Relaxed structures from a DFT study of interstitial H in amorphous In-Ga-Zn oxide (In:Ga:Zn = 1:1:2)

They can include metastable forms and reference structures, such as a clean host or a free molecule. Learned potentials proposed many of the starting structures, and made any amorphous part.

A periodic cell (Ga18HIn18O90Zn36, charge +1), relaxed in r2SCAN:
163
Lattice="12.6079 0 0 0 12.6079 0 0 0 12.6079" pbc="T T T"
O 9.834 0.099 0.113
Zn 7.83 3.65 0.105
O 1.68 6.164 0.07
O 5.09 9.815 0.15
O 3.283 11.966 0.088
O 10.925 9.653 0.172
Zn 5.32 11.916 0.17
O 11.619 6.88 0.314
O 8.129 9.292 0.324
O 1.428 10.079 0.502
In 9.74 7.845 0.634
O 7.229 11.941 0.717
Zn 11.718 0.452 0.844
O 2.528 3.244 0.825
O 7.696 5.543 0.903
Ga 6.157 6.505 0.947
In 2.568 1.075 0.983
Ga 8.397 0.641 1.261
Zn 2.995 6.772 1.297
Ga 12.383 9.901 1.275
Zn 3.417 10.214 1.306
Ga 10.7 3.776 1.446
O 12.49 4.403 1.443
Ga 0.291 6.207 1.401
Zn 6.685 9.999 1.477
O 8.149 2.391 1.565
O 4.564 1.492 1.661
O 4.59 5.776 1.696
O 11.248 2.057 1.83
In 4.575 3.63 1.796
O 11.86 11.473 2.124
O 6.24 7.889 2.18
O 3.296 8.438 2.347
H 10.093 12.02 2.541
O 9.547 7.996 2.65
O 12.453 8.624 2.576
O 4.659 11.171 2.631
O 1.403 1.164 2.748
In 1.088 3.232 2.697
O 9.857 4.695 2.741
O 9.395 0.039 2.826
Zn 8.003 5.066 2.764
O 1.557 6.325 2.776
Ga 4.912 0.343 3.102
O 6.22 3.928 3.239
Ga 4.735 7.711 3.297
Zn 7.347 2.349 3.389
Zn 1.57 8.281 3.396
O 7.327 10.281 3.35
O 3.044 3.638 3.517
O 6.657 0.589 3.568
In 10.641 1.764 3.817
In 7.736 8.301 3.764
Ga 10.935 8.316 3.824
Ga 12.216 11.248 3.941
Zn 8.038 11.915 4.112
O 12.117 3.393 4.152
Zn 2.598 5.405 4.186
Zn 10.932 5.021 4.259
O 7.519 6.228 4.291
O 3.67 0.691 4.431
Zn 5.555 10.608 4.362
Ga 1.806 0.462 4.46
O 8.877 2.513 4.514
O 11.671 6.772 4.476
O 1.389 11.258 4.485
O 4.282 6.389 4.609
O 11.796 0.266 4.667
O 5.492 8.696 4.668
O 11.221 9.922 4.727
In 5.901 4.987 5.035
Zn 3.593 2.474 5.187
O 1.748 8.344 5.281
O 9.217 8.275 5.283
O 1.629 1.885 5.768
O 1.417 5.034 5.772
O 8.938 11.786 5.818
In 0.465 6.905 5.998
O 5.732 11.65 5.964
In 0.046 3.257 6.14
O 10.168 4.805 6.065
In 8.818 6.398 6.054
Zn 9.797 9.979 6.141
Zn 1.895 10.144 6.11
O 4.577 3.826 6.181
Zn 10.705 0 6.281
In 4.497 7.948 6.392
O 10.825 1.947 6.516
In 8.848 3.09 6.503
O 7.278 4.884 6.678
O 3.759 9.831 6.846
Zn 7.307 12.536 6.784
Zn 3.086 4.893 6.947
Ga 4.24 11.954 7.003
O 7.306 1.819 7.134
O 4.164 1.248 7.202
O 2.244 11.962 7.233
O 6.405 7.817 7.376
Zn 5.575 2.519 7.512
O 3.16 6.757 7.499
O 11.8 6.97 7.606
O 11.123 11.35 7.718
In 2.204 1.459 7.886
Zn 7.245 9.389 8.048
O 9.255 9.452 7.976
O 12.174 3.787 8.077
O 1.205 9.571 8.089
Zn 10.644 5.123 8.155
O 9.052 6.503 8.185
O 2.451 3.66 8.299
O 7.564 11.331 8.368
In 6.989 6.065 8.461
In 10.977 1.928 8.636
O 9.395 3.441 8.551
Zn 10.274 7.956 8.611
Zn 0.485 7.952 8.729
In 0.412 11.473 8.697
O 0.339 0.994 8.795
Ga 9.459 11.266 8.784
O 4.607 11.51 8.824
In 3.173 9.949 8.885
Zn 0.922 4.566 9.17
O 9.599 0.453 9.252
O 5.158 5.764 9.319
O 5.679 2.945 9.485
Zn 7.767 3.12 9.499
In 3.264 6.547 9.621
Zn 3.763 3.235 9.728
O 1.166 6.423 9.774
Zn 6.317 11.509 9.785
O 11.625 8.37 10.019
O 2.718 1.64 10.136
O 6.491 9.431 10.143
O 11.028 5.326 10.197
O 2.244 11.364 10.152
Zn 3.75 0.037 10.297
O 7.46 5.014 10.332
O 3.688 8.484 10.277
O 9.46 10.456 10.544
Zn 0.754 1.62 10.712
O 11.282 2.072 10.776
O 12.387 11.18 10.751
O 3.494 4.791 10.963
Ga 5.609 5.068 11.003
Zn 9.178 5.587 10.977
Zn 8.119 8.899 10.954
Ga 11.18 9.865 10.965
O 5.562 0.168 11.05
Zn 9.516 1.085 11.064
O 0.698 3.746 11.071
Zn 12.155 6.751 11.061
Ga 11.405 3.829 11.198
Zn 6.027 2.004 11.264
O 7.977 2.258 11.259
O 9.257 7.439 11.264
Ga 5.221 8.689 11.305
O 5.602 6.901 11.84
Ga 1.434 11.397 11.803
Ga 2.071 4.449 12.106
O 0.811 0.533 12.407
O 5.711 3.717 12.358
O 10.015 4.142 12.392
Zn 9.015 10.953 12.526

A periodic cell (Ga18HIn18O90Zn36, charge +1), relaxed in HSE06:
163
Lattice="12.6079 0 0 0 12.6079 0 0 0 12.6079" pbc="T T T"
O 9.834 0.12 0.106
Zn 7.781 3.624 0.121
O 1.708 6.133 0.073
O 3.288 11.979 0.107
O 10.961 9.668 0.162
O 5.102 9.816 0.152
Zn 5.322 11.916 0.152
O 11.655 6.898 0.324
O 8.17 9.314 0.347
O 1.438 10.101 0.51
In 9.793 7.886 0.649
O 7.229 11.946 0.718
Zn 11.724 0.464 0.846
O 2.533 3.226 0.812
O 7.656 5.497 0.916
In 2.57 1.076 0.993
Ga 6.141 6.482 0.966
Ga 8.4 0.64 1.256
Zn 3.001 6.768 1.313
Ga 12.399 9.93 1.28
Zn 3.433 10.22 1.318
Ga 10.701 3.777 1.444
Ga 0.316 6.171 1.376
O 12.497 4.383 1.45
Zn 6.706 10.008 1.472
O 8.129 2.375 1.574
O 4.55 1.497 1.69
O 4.577 5.738 1.682
O 11.236 2.061 1.838
In 4.563 3.618 1.801
O 11.854 11.49 2.128
O 6.229 7.861 2.197
O 3.303 8.432 2.361
H 10.104 12.031 2.53
O 12.451 8.692 2.607
In 1.073 3.214 2.701
O 9.86 4.702 2.726
O 9.556 8.004 2.65
O 4.645 11.175 2.657
O 9.394 0.032 2.812
O 1.405 1.163 2.751
Zn 7.999 5.041 2.77
O 1.541 6.345 2.77
Ga 4.907 0.341 3.117
O 6.201 3.901 3.257
Ga 4.734 7.72 3.323
Zn 7.342 2.325 3.406
Zn 1.566 8.29 3.397
O 7.317 10.252 3.356
O 3.007 3.647 3.501
O 6.647 0.57 3.59
In 7.741 8.279 3.747
In 10.64 1.764 3.814
Ga 10.942 8.328 3.819
Ga 12.197 11.247 3.947
Zn 8.045 11.892 4.087
O 12.115 3.388 4.161
Zn 2.588 5.418 4.175
Zn 10.915 5.014 4.259
O 7.508 6.216 4.285
O 3.66 0.703 4.433
Zn 5.55 10.595 4.373
Ga 1.807 0.457 4.463
O 8.895 2.533 4.5
O 11.647 6.774 4.466
O 1.361 11.269 4.505
O 4.284 6.383 4.604
O 11.761 0.262 4.66
O 5.488 8.685 4.694
O 11.189 9.93 4.728
In 5.89 4.984 5.027
Zn 3.564 2.494 5.159
O 1.695 8.343 5.287
O 9.177 8.259 5.286
O 1.616 1.879 5.77
O 1.408 5.043 5.765
O 8.926 11.78 5.807
In 0.434 6.892 5.973
O 5.708 11.64 5.974
In 0.047 3.249 6.14
O 10.134 4.812 6.058
In 8.784 6.39 6.053
Zn 9.751 9.97 6.121
Zn 1.885 10.13 6.127
O 4.565 3.822 6.156
Zn 10.693 12.601 6.282
In 4.526 7.954 6.425
O 10.827 1.945 6.522
In 8.856 3.077 6.493
O 7.249 4.903 6.678
Zn 7.297 12.523 6.773
Zn 3.082 4.897 6.936
O 3.742 9.807 6.868
Ga 4.23 11.952 7.019
O 7.303 1.818 7.059
O 4.161 1.236 7.231
O 2.247 11.963 7.242
O 6.411 7.821 7.405
Zn 5.582 2.509 7.479
O 3.208 6.748 7.505
O 11.816 6.98 7.596
O 11.134 11.376 7.74
In 2.208 1.462 7.881
O 9.27 9.464 7.974
O 12.17 3.793 8.059
Zn 7.268 9.386 8.07
O 1.204 9.587 8.117
Zn 10.62 5.111 8.153
O 9.043 6.507 8.173
O 2.445 3.659 8.282
O 7.577 11.336 8.374
O 9.391 3.429 8.532
In 6.989 6.065 8.464
In 10.983 1.925 8.629
Zn 10.29 7.956 8.568
Zn 0.485 7.956 8.732
In 0.42 11.487 8.701
O 0.35 1.001 8.787
Ga 9.47 11.277 8.786
O 4.607 11.486 8.826
In 3.165 9.949 8.898
Zn 0.922 4.571 9.159
O 9.606 0.463 9.25
O 5.174 5.784 9.342
O 5.693 2.949 9.449
Zn 7.775 3.156 9.511
In 3.276 6.55 9.618
Zn 3.775 3.247 9.698
O 1.186 6.43 9.764
Zn 6.315 11.487 9.782
O 11.615 8.37 10.014
O 2.731 1.647 10.114
O 11.028 5.326 10.194
O 6.515 9.417 10.168
O 2.26 11.368 10.163
Zn 3.759 0.045 10.271
O 7.467 5.033 10.337
O 3.706 8.483 10.269
O 9.479 10.459 10.543
Zn 0.77 1.627 10.703
O 12.413 11.174 10.743
O 11.29 2.084 10.752
O 3.496 4.79 10.94
O 5.565 0.166 11.038
Ga 5.616 5.081 11.013
Zn 9.183 5.583 11.029
Zn 12.142 6.758 11.049
Zn 8.145 8.901 10.989
Ga 11.199 9.871 10.953
Zn 9.524 1.11 11.056
O 0.705 3.75 11.065
Zn 6.029 2.005 11.216
Ga 11.417 3.832 11.185
O 7.976 2.269 11.257
O 9.263 7.428 11.324
Ga 5.228 8.684 11.31
Ga 1.452 11.409 11.807
O 5.6 6.903 11.862
Ga 2.095 4.43 12.09
O 5.689 3.706 12.334
O 0.821 0.54 12.405
O 10.041 4.138 12.387
Zn 9.037 10.971 12.515

A periodic cell (Ga18HIn18O90Zn36, net moment 1 μB), relaxed in r2SCAN:
163
Lattice="12.6079 0 0 0 12.6079 0 0 0 12.6079" pbc="T T T"
O 9.855 0.102 0.105
Zn 7.818 3.624 0.112
O 1.687 6.175 0.077
O 3.297 11.955 0.116
O 10.957 9.632 0.172
O 5.121 9.815 0.159
Zn 5.345 11.962 0.231
O 11.616 6.859 0.298
O 8.153 9.305 0.337
O 1.491 9.979 0.422
In 9.75 7.835 0.628
O 2.527 3.227 0.827
O 7.253 11.961 0.775
Zn 11.691 0.401 0.91
O 7.686 5.498 0.918
In 2.554 1.056 1.003
Ga 6.164 6.472 0.973
Ga 12.459 9.834 1.235
Zn 3.011 6.757 1.303
Zn 3.446 10.197 1.292
Ga 8.487 0.627 1.356
Ga 10.737 3.813 1.434
O 12.523 4.442 1.438
Ga 0.299 6.255 1.422
Zn 6.707 10.028 1.485
O 8.104 2.388 1.566
O 4.559 1.461 1.688
O 4.592 5.743 1.702
O 11.31 2.099 1.8
In 4.57 3.598 1.806
O 12.107 11.44 2.049
O 6.24 7.867 2.189
O 3.312 8.428 2.348
O 12.489 8.522 2.519
O 9.556 7.993 2.636
O 4.683 11.16 2.631
In 1.049 3.213 2.694
O 9.903 4.827 2.662
O 1.399 1.161 2.763
Zn 8.013 4.947 2.78
O 1.587 6.315 2.788
O 9.409 0.153 2.88
Ga 4.893 0.326 3.15
O 6.212 3.883 3.249
Ga 4.739 7.701 3.311
Zn 7.349 2.27 3.416
Zn 1.598 8.265 3.411
O 7.34 10.251 3.368
O 3.024 3.609 3.516
O 6.6 0.564 3.73
In 7.745 8.261 3.743
In 10.573 1.698 3.753
Ga 10.955 8.285 3.788
Ga 12.193 11.274 3.871
Zn 8.146 11.895 4.013
O 12.076 3.369 4.143
Zn 2.601 5.377 4.189
Zn 10.898 4.991 4.258
O 7.527 6.19 4.28
O 8.905 2.746 4.439
Zn 5.593 10.604 4.367
Ga 1.756 0.44 4.478
O 3.628 0.656 4.46
O 11.674 6.754 4.477
O 1.379 11.229 4.455
O 4.284 6.368 4.613
O 11.181 9.929 4.635
O 11.842 0.28 4.661
O 5.477 8.686 4.683
In 5.898 4.959 5.032
Zn 3.561 2.455 5.176
O 9.212 8.246 5.275
O 1.815 8.272 5.294
O 1.608 1.873 5.787
O 1.411 4.999 5.774
O 8.946 11.768 5.808
In 0.468 6.868 5.997
O 5.707 11.569 6.012
In 0.004 3.223 6.125
O 10.186 4.811 6.088
In 8.805 6.373 6.05
Zn 9.738 9.962 6.089
Zn 1.789 10.114 6.146
O 4.563 3.795 6.174
H 0.02 9.981 6.212
Zn 10.724 12.575 6.255
In 4.436 7.958 6.383
O 10.79 1.917 6.514
In 8.844 3.078 6.481
O 7.257 4.89 6.689
Zn 7.288 12.5 6.723
Zn 3.083 4.871 6.946
O 3.67 9.835 6.852
O 7.292 1.792 7.024
Ga 4.201 11.911 7.013
O 4.149 1.205 7.216
O 2.194 11.956 7.265
O 6.342 7.836 7.403
Zn 5.574 2.469 7.486
O 3.145 6.734 7.513
O 11.795 6.963 7.599
O 11.13 11.368 7.743
In 2.197 1.459 7.902
Zn 7.223 9.398 8.038
O 9.246 9.457 7.95
O 12.165 3.763 8.07
Zn 10.631 5.11 8.155
O 9.03 6.508 8.179
O 1.227 9.532 8.22
O 2.461 3.65 8.314
O 7.556 11.332 8.362
O 9.375 3.429 8.53
In 6.963 6.085 8.463
In 10.959 1.904 8.633
Zn 10.259 7.958 8.589
Zn 0.466 7.91 8.749
In 0.427 11.473 8.709
O 0.334 0.998 8.816
Ga 9.451 11.265 8.778
O 4.606 11.486 8.837
In 3.187 9.93 8.935
Zn 0.917 4.527 9.172
O 9.57 0.45 9.258
O 5.142 5.739 9.333
O 5.689 2.902 9.45
Zn 7.755 3.151 9.496
In 3.248 6.527 9.635
Zn 3.782 3.232 9.742
O 1.151 6.385 9.786
Zn 6.321 11.502 9.794
O 11.588 8.346 10.019
O 2.727 1.639 10.147
O 11.008 5.31 10.181
O 6.496 9.423 10.151
O 2.262 11.376 10.172
Zn 3.763 0.038 10.315
O 7.446 5.026 10.33
O 3.706 8.454 10.304
O 9.465 10.454 10.543
Zn 0.748 1.602 10.732
O 11.269 2.063 10.762
O 12.401 11.16 10.753
O 3.479 4.783 10.979
Ga 5.604 5.076 11.026
Zn 9.166 5.568 11.006
Zn 8.133 8.924 10.967
Ga 11.182 9.858 10.961
O 5.573 0.152 11.071
Zn 9.503 1.081 11.075
O 0.689 3.735 11.082
Zn 12.137 6.727 11.054
O 7.98 2.276 11.24
Ga 11.396 3.815 11.184
Zn 6.039 1.991 11.25
O 9.225 7.421 11.277
Ga 5.24 8.678 11.327
Ga 1.445 11.384 11.815
O 5.609 6.888 11.865
Ga 2.053 4.447 12.127
O 5.693 3.696 12.343
O 0.814 0.513 12.413
O 10.018 4.14 12.382
Zn 9.056 10.96 12.587

A periodic cell (Ga18HIn18O90Zn36, net moment 1 μB), relaxed in HSE06:
163
Lattice="12.6079 0 0 0 12.6079 0 0 0 12.6079" pbc="T T T"
O 9.846 0.109 0.104
Zn 7.791 3.624 0.128
O 1.664 6.201 0.127
O 3.279 11.962 0.142
O 10.957 9.622 0.173
O 5.105 9.818 0.169
Zn 5.333 11.942 0.196
O 11.579 6.813 0.28
O 8.161 9.299 0.341
O 1.486 9.979 0.437
In 9.755 7.834 0.589
O 2.511 3.237 0.829
O 7.24 11.948 0.762
Zn 11.685 0.398 0.884
O 7.666 5.525 0.908
In 2.556 1.077 1.005
Ga 6.14 6.491 0.974
Ga 12.457 9.785 1.228
Ga 8.459 0.622 1.342
Zn 3.448 10.212 1.33
Ga 10.752 3.825 1.425
Zn 2.997 6.774 1.359
O 12.512 4.492 1.527
Ga 0.268 6.315 1.47
Zn 6.715 10.024 1.482
O 8.079 2.374 1.565
O 4.55 1.485 1.692
O 4.577 5.743 1.689
O 11.332 2.105 1.784
In 4.566 3.613 1.805
O 12.097 11.394 2.042
O 6.224 7.869 2.206
O 12.448 8.398 2.44
O 3.29 8.462 2.437
O 9.52 8.029 2.595
In 1.04 3.208 2.704
O 9.858 4.767 2.661
O 4.669 11.181 2.672
O 9.405 0.133 2.842
O 1.425 1.158 2.784
Zn 7.986 5 2.768
O 1.596 6.348 2.835
Ga 4.928 0.35 3.133
O 6.218 3.916 3.261
Zn 7.362 2.301 3.424
Ga 4.748 7.733 3.35
Zn 1.569 8.256 3.447
O 7.339 10.251 3.367
O 3.014 3.616 3.506
O 6.629 0.576 3.712
In 10.552 1.682 3.704
Ga 10.908 8.162 3.751
In 7.742 8.281 3.753
Ga 12.278 11.366 3.835
Zn 8.152 11.898 3.997
O 12.078 3.304 4.164
Zn 2.621 5.374 4.195
Zn 10.842 4.87 4.261
O 7.558 6.236 4.312
O 11.626 6.641 4.415
Zn 5.591 10.606 4.382
Ga 1.872 0.482 4.489
O 3.709 0.714 4.476
O 8.928 2.699 4.469
O 1.398 11.31 4.512
O 4.287 6.4 4.63
O 11.722 0.248 4.661
O 5.546 8.68 4.716
O 11.518 9.79 4.678
In 5.913 4.986 5.04
H 12.366 9.368 5.054
Zn 3.586 2.516 5.17
O 9.336 8.268 5.224
O 1.127 8.569 5.281
O 1.633 1.873 5.801
O 1.411 5.003 5.773
O 8.951 11.682 5.791
In 0.35 6.772 5.984
O 5.704 11.581 6.025
In 0.005 3.178 6.136
O 10.168 4.803 6.099
In 8.828 6.393 6.064
O 4.582 3.83 6.178
Zn 9.695 9.916 6.213
Zn 1.889 10.187 6.173
Zn 10.679 12.572 6.285
In 8.852 3.068 6.497
In 4.601 7.922 6.463
O 10.797 1.899 6.557
O 7.273 4.88 6.68
Zn 7.306 12.485 6.731
O 3.7 9.726 6.859
O 7.309 1.778 7.02
Zn 3.087 4.888 6.957
Ga 4.239 11.985 7.037
O 2.284 11.96 7.24
O 4.172 1.25 7.272
O 6.462 7.804 7.422
Zn 5.609 2.507 7.492
O 3.185 6.756 7.488
O 11.762 6.969 7.615
O 11.109 11.303 7.722
In 2.212 1.47 7.911
O 9.235 9.414 8.046
O 12.181 3.758 8.066
Zn 7.23 9.391 8.142
Zn 10.632 5.093 8.163
O 9.033 6.481 8.172
O 1.186 9.605 8.15
O 2.461 3.659 8.315
O 7.58 11.346 8.385
O 9.38 3.414 8.542
In 6.988 6.024 8.47
In 10.976 1.917 8.649
Zn 10.232 7.903 8.712
Zn 0.456 7.955 8.705
In 0.389 11.474 8.741
O 0.348 0.974 8.796
Ga 9.461 11.26 8.815
O 4.603 11.475 8.832
In 3.158 9.942 8.9
Zn 0.925 4.549 9.172
O 9.633 0.436 9.276
O 5.158 5.773 9.345
O 5.691 2.937 9.46
Zn 7.77 3.161 9.532
In 3.259 6.55 9.614
Zn 3.773 3.257 9.75
O 1.169 6.425 9.752
Zn 6.311 11.522 9.791
O 11.63 8.362 10.041
O 2.722 1.647 10.139
O 11.018 5.322 10.183
O 6.482 9.446 10.171
O 2.256 11.366 10.175
Zn 3.749 0.039 10.292
O 3.699 8.478 10.274
O 7.453 5.03 10.356
O 9.477 10.463 10.572
Zn 0.763 1.614 10.737
O 11.3 2.079 10.759
O 12.404 11.166 10.774
O 3.47 4.817 10.983
Ga 5.601 5.099 11.034
Zn 9.18 5.576 11.029
Zn 8.119 8.945 10.987
Ga 11.191 9.861 10.972
O 5.55 0.17 11.063
Zn 9.521 1.101 11.078
O 0.695 3.771 11.096
Zn 12.191 6.73 11.054
Zn 6.032 2.009 11.242
Ga 11.41 3.832 11.179
O 9.228 7.443 11.23
O 7.977 2.265 11.255
Ga 5.209 8.693 11.324
Ga 1.463 11.387 11.832
O 5.601 6.915 11.868
Ga 2.055 4.487 12.146
O 5.683 3.714 12.344
O 0.822 0.513 12.421
O 10.033 4.132 12.376
Zn 9.062 10.961 12.596

A periodic cell (Ga18HIn18O90Zn36, charge -1), relaxed in r2SCAN:
163
Lattice="12.6079 0 0 0 12.6079 0 0 0 12.6079" pbc="T T T"
O 1.711 6.131 0.041
O 9.855 0.117 0.104
Zn 7.813 3.612 0.108
O 10.976 9.652 0.179
O 5.158 9.832 0.163
O 3.314 11.954 0.159
Zn 5.353 11.978 0.231
O 11.661 6.909 0.321
O 8.177 9.324 0.337
O 1.499 9.986 0.413
In 9.772 7.857 0.649
O 2.537 3.205 0.836
O 7.254 11.975 0.784
Zn 11.696 0.427 0.903
O 7.694 5.465 0.93
Ga 6.183 6.449 0.972
In 2.55 1.037 1.053
Ga 12.477 9.878 1.245
Zn 3.032 6.743 1.255
Zn 3.473 10.2 1.291
Ga 8.499 0.63 1.368
Ga 10.729 3.8 1.443
O 12.529 4.393 1.397
Ga 0.332 6.188 1.372
Zn 6.732 10.032 1.488
O 8.101 2.388 1.571
O 4.546 1.461 1.75
O 4.6 5.718 1.664
O 11.289 2.092 1.823
In 4.561 3.594 1.828
O 12.135 11.495 2.04
O 6.266 7.845 2.181
O 3.363 8.407 2.264
O 12.529 8.675 2.621
In 1.05 3.21 2.713
O 9.925 4.834 2.67
O 1.581 6.325 2.735
O 9.568 7.978 2.652
O 4.661 11.156 2.674
O 1.393 1.157 2.807
Zn 8.031 4.92 2.794
O 9.403 0.17 2.904
Ga 4.86 0.316 3.211
O 6.208 3.86 3.255
Ga 4.749 7.685 3.292
Zn 7.333 2.245 3.42
Zn 1.656 8.282 3.365
O 7.347 10.245 3.369
O 2.991 3.659 3.537
O 6.58 0.55 3.765
In 10.57 1.721 3.787
In 7.745 8.248 3.755
Ga 10.962 8.341 3.8
Ga 12.152 11.276 3.865
Zn 8.151 11.886 4.027
O 12.074 3.404 4.141
Zn 2.566 5.456 4.215
Zn 10.938 5.062 4.252
O 7.548 6.165 4.279
O 8.883 2.762 4.436
Zn 5.598 10.588 4.38
Ga 1.685 0.42 4.546
O 3.574 0.65 4.504
O 11.7 6.811 4.472
O 10.987 10.037 4.535
O 1.306 11.194 4.537
O 4.345 6.311 4.553
O 11.867 0.304 4.663
O 5.492 8.67 4.661
In 5.905 4.937 5.038
Zn 3.508 2.479 5.164
O 2.271 8.091 5.151
O 9.182 8.244 5.307
O 1.571 1.921 5.798
O 1.358 5.12 5.791
O 8.929 11.805 5.83
In 0.5 7.099 5.99
O 5.68 11.566 6.02
In 12.603 3.327 6.129
O 10.202 4.808 6.077
In 8.809 6.358 6.052
H 0.165 8.995 6.11
Zn 1.717 9.95 6.117
Zn 9.724 9.983 6.087
O 4.531 3.799 6.179
In 4.309 7.974 6.293
Zn 10.731 12.586 6.256
O 10.785 1.934 6.502
In 8.845 3.085 6.482
O 7.251 4.887 6.699
Zn 7.256 12.511 6.725
Zn 3.043 4.907 6.932
O 3.617 9.872 6.86
O 7.281 1.806 7.021
Ga 4.145 11.892 7.003
O 4.135 1.191 7.244
O 2.14 11.998 7.272
O 6.257 7.865 7.391
Zn 5.552 2.466 7.465
O 3.123 6.751 7.55
O 11.784 6.879 7.648
O 11.137 11.37 7.734
In 2.172 1.481 7.896
O 9.235 9.464 7.945
Zn 7.198 9.399 8.002
O 12.162 3.753 8.097
Zn 10.653 5.136 8.159
O 9 6.526 8.182
O 2.444 3.672 8.302
O 1.243 9.532 8.297
In 6.928 6.131 8.443
O 7.552 11.33 8.357
O 9.382 3.443 8.527
Zn 10.282 7.964 8.522
In 10.961 1.91 8.629
Zn 0.442 7.905 8.744
In 0.445 11.478 8.693
O 0.322 1.005 8.838
Ga 9.453 11.268 8.764
O 4.608 11.477 8.829
In 3.193 9.922 8.961
O 9.566 0.454 9.249
Zn 0.91 4.556 9.174
O 5.132 5.738 9.337
O 5.694 2.905 9.434
Zn 7.75 3.175 9.477
Zn 3.789 3.248 9.701
In 3.244 6.54 9.655
O 1.147 6.396 9.811
Zn 6.319 11.485 9.79
O 11.567 8.355 10.021
O 2.734 1.662 10.138
O 11.006 5.31 10.205
O 6.518 9.415 10.159
O 2.291 11.402 10.191
Zn 3.78 0.068 10.264
O 7.442 5.04 10.314
O 3.719 8.458 10.344
O 9.478 10.465 10.541
Zn 0.756 1.602 10.733
O 11.258 2.061 10.771
O 12.416 11.177 10.751
O 3.491 4.768 10.971
Ga 5.61 5.07 11.021
Zn 9.159 5.566 10.997
Zn 8.164 8.92 10.961
Ga 11.199 9.874 10.96
O 5.576 0.153 11.062
Zn 9.495 1.088 11.065
O 0.692 3.718 11.075
Zn 12.121 6.743 11.054
Zn 6.039 1.994 11.227
O 7.979 2.286 11.223
Ga 11.399 3.809 11.195
O 9.228 7.409 11.321
Ga 5.268 8.678 11.341
Ga 1.459 11.397 11.815
O 5.63 6.885 11.867
Ga 2.075 4.399 12.111
O 5.696 3.683 12.332
O 0.83 0.526 12.421
O 10.019 4.136 12.392
Zn 9.067 10.976 12.575
